Relaxed structures from a DFT study of the aqueous equilibrium [In(C3H2O4)(H2O)4]⁺ + C3H2O4²⁻ ⇌ [In(C3H2O4)2(H2O)2]⁻ + 2 H2O; ligand, in any protonation state: malonate

They can include metastable forms and fragments. Learned potentials proposed many of the starting structures.

A dissolved species (6 C, 8 H, 1 In and 10 O atoms, charge -1, singlet), relaxed in B3LYP-D4 in a continuum of water:
25
pbc="F F F"
In 0.612 -0.305 0.26
O -1.286 -1.207 -0.204
C -1.755 -1.373 -1.398
O -2.817 -1.971 -1.614
C -0.978 -0.771 -2.571
C 0.493 -1.175 -2.681
O 0.91 -1.675 -3.732
O 1.271 -0.947 -1.671
H -1.001 0.324 -2.438
H -1.49 -1.019 -3.506
O 0.225 1.748 -0.264
C -0.564 2.541 0.384
O -0.688 3.737 0.087
C -1.396 1.962 1.529
C -0.619 1.226 2.621
O 0.136 0.231 2.277
O -0.751 1.572 3.802
H -1.987 2.762 1.986
H -2.088 1.229 1.079
O 2.763 0.308 0.607
O 1.222 -2.306 1.133
H 2.906 0.702 1.485
H 3.405 -0.421 0.539
H 1.574 -2.919 0.466
H 1.904 -2.253 1.825

A dissolved species (6 C, 10 H, 1 In and 11 O atoms, charge -1, singlet), relaxed in B3LYP-D4 in a continuum of water:
28
pbc="F F F"
In -0.871 -0.075 -0.545
O 1.125 -0.189 0.287
C 2.195 0.093 -0.373
O 2.35 -0.149 -1.59
C 3.266 0.826 0.395
C 2.994 2.347 0.47
O 1.908 2.81 0.002
O 3.887 3.043 1.003
H 4.249 0.68 -0.074
H 3.314 0.454 1.429
O -1.822 0.43 1.301
C -2.074 -0.404 2.258
O -2.741 -0.085 3.25
C -1.488 -1.814 2.167
C -1.835 -2.608 0.906
O -2.336 -3.733 1.014
O -1.557 -2.084 -0.245
H -1.792 -2.388 3.048
H -0.389 -1.704 2.182
O -0.026 -0.635 -2.534
O -2.785 0.402 -1.639
O -0.383 2.043 -0.935
H 0.963 -0.568 -2.344
H -0.207 -1.559 -2.773
H -2.662 0.619 -2.58
H -3.425 -0.331 -1.621
H -0.396 2.285 -1.875
H 0.539 2.296 -0.584

A dissolved species (6 C, 12 H, 1 In and 12 O atoms, charge -1, singlet), relaxed in B3LYP-D4 in a continuum of water:
31
pbc="F F F"
In -0.399 0.343 0.137
O 1.562 0.458 -0.667
C 2.304 1.203 -1.421
O 3.492 0.926 -1.633
C 1.697 2.456 -2.052
C 1.543 3.573 -1.004
O 2.535 4.277 -0.736
O 0.4 3.7 -0.435
H 0.722 2.203 -2.485
H 2.373 2.805 -2.841
O 0.267 -1.305 1.352
C -0.478 -2.281 1.747
O -1.676 -2.155 2.079
C 0.159 -3.647 1.718
C 0.083 -4.294 0.315
O -0.366 -3.617 -0.66
O 0.48 -5.478 0.23
H 1.224 -3.577 1.987
H -0.337 -4.32 2.43
O -0.981 -1.192 -1.347
O -2.349 0.195 1.224
O 0.23 1.902 1.629
O -1.34 1.939 -1.053
H -1.928 -1.192 -1.565
H -0.757 -2.131 -1.026
H -3.124 0.179 0.637
H -2.274 -0.722 1.643
H -0.444 2.091 2.303
H 0.343 2.736 1.107
H -0.734 2.752 -0.884
H -2.227 2.171 -0.73

A dissolved species (6 C, 10 H, 1 In and 11 O atoms, charge -1, singlet), relaxed in B3LYP-D4 in a continuum of water:
28
pbc="F F F"
In -0.859 0.043 -0.608
O 1.19 -0.436 0.084
C 2.162 -0.063 -0.669
O 2.297 -0.409 -1.86
C 3.192 0.862 -0.04
C 2.662 1.858 0.982
O 1.568 2.533 0.716
O 3.286 2.082 2.016
H 3.698 1.431 -0.834
H 3.954 0.241 0.455
O -1.566 0.642 1.335
C -1.795 -0.152 2.328
O -2.309 0.24 3.384
C -1.376 -1.617 2.198
C -1.933 -2.369 0.989
O -2.531 -3.439 1.159
O -1.731 -1.874 -0.189
H -1.648 -2.154 3.112
H -0.276 -1.627 2.1
O -0.22 -0.804 -2.613
O -2.862 0.561 -1.555
O -0.101 1.955 -1.051
H 0.775 -0.83 -2.516
H -0.507 -1.726 -2.728
H -3.429 -0.217 -1.691
H -2.796 0.993 -2.424
H 0.963 2.259 -0.106
H 0.193 2.016 -1.973

A dissolved species (6 C, 10 H, 1 In and 11 O atoms, charge -1, singlet), relaxed in B3LYP-D4 in a continuum of water:
28
pbc="F F F"
In -0.503 -0.556 0.366
O -0.294 4.71 -1.23
C -0.23 3.468 -1.12
O -0.765 2.648 -1.938
C 0.517 2.872 0.09
C -0.485 2.524 1.19
O -0.942 1.315 1.273
O -0.869 3.413 1.962
H 1.21 3.623 0.485
H 1.076 1.983 -0.225
O -0.273 -2.615 -0.19
C 0.83 -3.165 -0.584
O 0.931 -4.387 -0.752
C 2.026 -2.264 -0.894
C 2.478 -1.318 0.221
O 1.606 -0.521 0.747
O 3.666 -1.314 0.565
H 2.873 -2.886 -1.201
H 1.732 -1.628 -1.747
O -0.852 -1.35 2.467
O -2.717 -0.877 0.042
O -0.419 0.172 -1.691
H -1.052 -0.268 -2.281
H -1.036 -2.304 2.495
H -3.115 -1.497 0.677
H -1.586 -0.923 2.94
H -3.235 -0.057 0.119
H -0.572 1.202 -1.786

A dissolved species (6 C, 8 H, 1 In and 10 O atoms, charge -1, singlet), relaxed in B3LYP-D4 in a continuum of water:
25
pbc="F F F"
In 0.61 -0.303 0.265
O -1.286 -1.208 -0.202
C -1.755 -1.37 -1.395
O -2.816 -1.968 -1.614
C -0.981 -0.76 -2.567
C 0.491 -1.16 -2.68
O 0.908 -1.657 -3.733
O 1.27 -0.933 -1.671
H -1.006 0.335 -2.428
H -1.493 -1.005 -3.503
O 0.215 1.748 -0.261
C -0.565 2.544 0.393
O -0.689 3.74 0.099
C -1.391 1.966 1.545
C -0.606 1.231 2.632
O 0.147 0.237 2.284
O -0.732 1.577 3.813
H -1.977 2.767 2.005
H -2.086 1.233 1.1
O 2.762 0.302 0.61
O 1.213 -2.307 1.135
H 2.929 0.632 1.51
H 3.408 -0.411 0.468
H 1.452 -2.961 0.456
H 1.974 -2.268 1.739

A dissolved species with 12 outer waters (6 C, 32 H, 1 In and 22 O atoms, charge -1, singlet), relaxed in B3LYP-D4 in a continuum of water:
61
pbc="F F F"
In 0.028 -0.412 -0.015
O -1.862 -1.3 -0.62
C -2.27 -1.488 -1.834
O -3.322 -2.085 -2.093
C -1.444 -0.901 -2.977
C 0.051 -1.196 -2.996
O 0.607 -1.438 -4.088
O 0.724 -1.142 -1.908
H -1.53 0.197 -2.896
H -1.885 -1.202 -3.932
O -0.548 1.55 -0.792
C -1.458 2.339 -0.336
O -1.776 3.395 -0.906
C -2.217 1.943 0.933
C -1.397 1.357 2.072
O -0.703 0.303 1.864
O -1.441 1.886 3.204
H -2.785 2.808 1.287
H -2.933 1.162 0.626
O 2.007 0.478 0.335
O 0.618 -2.257 1.013
H 2.296 0.462 1.293
H 2.735 0.061 -0.202
H 1.518 -2.568 0.704
H 0.647 -2.162 2.004
O 2.957 0.141 -3.635
H 2.411 0.899 -3.317
H 2.286 -0.523 -3.897
O -0.714 -1.489 -6.504
H -0.247 -1.469 -5.635
H -0.011 -1.611 -7.158
O 0.594 0.601 4.55
H -0.172 1.095 4.162
H 0.662 0.876 5.477
O 2.792 0.507 2.879
H 2.025 0.586 3.496
H 3.198 -0.345 3.101
O 1.356 2.222 -2.695
H 0.701 1.977 -1.999
H 1.918 2.894 -2.279
O -2.281 -2.658 3.738
H -1.329 -2.436 3.695
H -2.68 -2.266 2.93
O -3.558 -1.568 1.501
H -4.284 -2.151 1.236
H -2.974 -1.513 0.705
O 0.481 -2.015 3.686
H 0.542 -1.102 4.06
H 1.05 -2.57 4.24
O -0.989 3.652 -3.577
H -0.116 3.214 -3.53
H -1.302 3.591 -2.645
O 3.842 -0.704 -1.228
H 3.574 -0.429 -2.15
H 4.772 -0.45 -1.129
O -2.891 4.168 3.767
H -2.792 4.287 4.723
H -2.38 3.35 3.564
O 2.948 -3.022 -0.016
H 3.63 -3.297 0.616
H 3.322 -2.233 -0.476
